Relaxed crystal structures

LaIn3Te4 (Pm-3m), relaxed in r2SCAN+rVV10:
{"group": "Pm-3m", "cell": {"a": 6.387}, "sites": [["La", "1a", 0, 0, 0], ["In", "3c", 0, 0.5, 0.5], ["Te", "1b", 0.5, 0.5, 0.5], ["Te", "3d", 0.5, 0, 0]]}

Tl2LaTe3 (P-3m1), relaxed in r2SCAN+rVV10:
{"group": "P-3m1", "cell": {"a": 4.602, "c": 11.7}, "sites": [["La", "1a", 0, 0, 0], ["Te", "2d", "1/3", "2/3", 0.1558], ["Tl", "2d", "2/3", "1/3", 0.3487], ["Te", "1b", 0, 0, 0.5]]}

PbLaTe (P4/nmm), relaxed in PBE:
{"group": "P4/nmm", "origin": 2, "cell": {"a": 4.537, "c": 9.574}, "sites": [["La", "2c", 0.25, 0.25, 0.2945], ["Te", "2c", 0.25, 0.25, 0.6401], ["Pb", "2a", 0.75, 0.25, 0]]}

Pb3LaTe4 (Pm-3m), relaxed in r2SCAN+rVV10:
{"group": "Pm-3m", "cell": {"a": 6.525}, "sites": [["La", "1a", 0, 0, 0], ["Pb", "3c", 0, 0.5, 0.5], ["Te", "1b", 0.5, 0.5, 0.5], ["Te", "3d", 0.5, 0, 0]]}

SrLa3Te2 (I4mm), relaxed in PBE:
{"group": "I4mm", "cell": {"a": 4.682, "c": 18.166}, "sites": [["La", "4b", 0, 0.5, 0], ["La", "2a", 0, 0, 0.331], ["Sr", "2a", 0, 0, 0.6836], ["Te", "2a", 0, 0, 0.1407], ["Te", "2a", 0, 0, 0.8661]]}

La2Te (P4/nmm), relaxed in r2SCAN+rVV10:
{"group": "P4/nmm", "origin": 2, "cell": {"a": 4.55, "c": 9.333}, "sites": [["La", "2a", 0.75, 0.25, 0], ["La", "2c", 0.25, 0.25, 0.3675], ["Te", "2c", 0.25, 0.25, 0.7245]]}

LaYTe (I4/mmm), relaxed in PBE:
{"group": "I4/mmm", "cell": {"a": 4.536, "c": 17.772}, "sites": [["Y", "4c", 0, 0.5, 0], ["La", "4e", 0, 0, 0.3218], ["Te", "4e", 0, 0, 0.131]]}

LaYTe (I4/mmm), relaxed in PBE:
{"group": "I4/mmm", "cell": {"a": 4.465, "c": 17.589}, "sites": [["La", "4c", 0, 0.5, 0], ["Y", "4e", 0, 0, 0.3196], ["Te", "4e", 0, 0, 0.1448]]}

LaThTe (I4/mmm), relaxed in r2SCAN+rVV10:
{"group": "I4/mmm", "cell": {"a": 4.637, "c": 17.386}, "sites": [["Th", "4c", 0, 0.5, 0], ["La", "4e", 0, 0, 0.3294], ["Te", "4e", 0, 0, 0.1403]]}

LaAcTe (I4/mmm), relaxed in r2SCAN+rVV10:
{"group": "I4/mmm", "cell": {"a": 4.689, "c": 18.604}, "sites": [["La", "4c", 0, 0.5, 0], ["Ac", "4e", 0, 0, 0.3218], ["Te", "4e", 0, 0, 0.1332]]}

La3AcTe2 (I4mm), relaxed in r2SCAN+rVV10:
{"group": "I4mm", "cell": {"a": 4.636, "c": 18.389}, "sites": [["La", "4b", 0, 0.5, 0], ["La", "2a", 0, 0, 0.3243], ["Ac", "2a", 0, 0, 0.6818], ["Te", "2a", 0, 0, 0.1372], ["Te", "2a", 0, 0, 0.8661]]}
